Relaxed structures: P4/nmm AgLaOS(001) on P4mm PbTiO3(100)

1 cell of AgLaOS(001) on 1 of PbTiO3(100), with [010] along [010]; the film is strained by +2.0% and −3.9% in the plane and +1.3% along its normal. The learned potential PET-MAD placed the film on the substrate, for up to three pairs of terminations. DFT then relaxed up to 6 Å on each side of the interface, with the rest of the substrate held and the rest of the film rigid, and the same atoms of each slab alone.

The interface (4 Ag, 4 La, 19 O, 5 Pb, 4 S and 5 Ti atoms), relaxed in r2SCAN+rVV10:
41
Lattice="3.8953 0 0 0 4.1329 0 0 0 50.4" pbc="T T F"
O 1.945 2.581 6.958
Pb 0.01 3.959 6.97
O 1.941 0.439 8.819
Ti 1.952 2.214 8.806
O 3.893 2.579 8.838
O 1.944 2.558 10.81
Pb 0.008 4.118 10.834
O 1.948 0.443 12.744
Ti 1.948 2.231 12.744
O 0 2.542 12.744
Pb 0 0.016 14.691
O 1.948 2.542 14.691
O 1.948 0.443 16.639
Ti 1.948 2.231 16.639
O 0 2.542 16.639
Pb 0 0.016 18.587
O 1.948 2.542 18.587
O 1.947 0.455 20.529
Ti 1.946 2.229 20.526
O 0 2.548 20.524
Pb 3.891 0.02 22.492
O 1.948 2.553 22.474
O 1.947 0.461 24.396
Ti 1.941 2.227 24.388
O 0.001 2.467 24.354
Ag 3.893 0.083 26.088
S 1.947 2.728 27.005
La 0 1.289 28.927
O 0 3.332 30.115
O 1.948 1.262 30.214
La 1.948 3.334 31.422
S 0 1.268 32.972
Ag 0.003 3.334 34.684
Ag 1.946 1.267 34.78
S 1.949 3.334 36.491
La 0 1.267 38.044
O 1.949 1.267 39.337
O 0.001 3.333 39.264
La 1.945 3.332 40.531
S 0.002 1.276 42.132
Ag 1.951 1.216 43.481

The strained slab of P4/nmm AgLaOS(001) alone (4 Ag, 4 La, 4 O and 4 S atoms), relaxed in r2SCAN+rVV10:
16
Lattice="3.8953 0 0 0 4.1329 0 0 0 30.72" pbc="T T F"
Ag 0.003 3.306 6.613
S 1.951 3.336 7.956
La 0 1.266 9.545
O 1.949 1.266 10.835
O 0.002 3.333 10.762
La 1.949 3.333 12.048
S 0.001 1.267 13.599
Ag 0.004 3.333 15.31
Ag 1.947 1.266 15.406
S 1.95 3.333 17.117
La 0.001 1.267 18.67
O 0.002 3.333 19.89
O 1.95 1.266 19.964
La 1.947 3.332 21.157
S 0.004 1.275 22.758
Ag 1.952 1.216 24.108

The interface (4 Ag, 4 La, 19 O, 5 Pb, 4 S and 5 Ti atoms), relaxed in r2SCAN+rVV10:
41
Lattice="3.8953 0 0 0 4.1329 0 0 0 50.4" pbc="T T F"
O 0.003 2.51 6.629
O 1.948 0.468 6.739
Ti 1.946 2.236 6.818
Pb 0 0.076 8.482
O 1.948 2.512 8.627
O 1.946 0.462 10.593
Ti 1.941 2.227 10.613
O 0.001 2.549 10.59
Pb 0 0.016 12.526
O 1.948 2.542 12.526
O 1.948 0.443 14.474
Ti 1.948 2.231 14.474
O 0 2.542 14.474
Pb 0 0.016 16.422
O 1.948 2.542 16.422
O 1.948 0.443 18.369
Ti 1.948 2.231 18.369
O 0 2.542 18.369
Pb 0 0.001 20.298
O 1.945 2.554 20.307
O 1.943 0.445 22.294
Ti 1.947 2.222 22.274
O 3.892 2.565 22.267
O 1.94 2.6 24.156
Pb 0.006 4 24.212
Ag 2.026 1.746 26.229
S 0.068 1.469 27.648
La 2.01 3.605 29.247
O 2.008 1.536 30.46
O 0.061 3.603 30.533
La 0.061 1.538 31.748
S 2.008 3.605 33.298
Ag 2.011 1.538 35.01
Ag 0.059 3.604 35.106
S 0.062 1.538 36.817
La 2.008 3.604 38.37
O 2.009 1.537 39.59
O 0.062 3.604 39.663
La 0.058 1.536 40.857
S 2.011 3.613 42.458
Ag 0.064 3.553 43.807
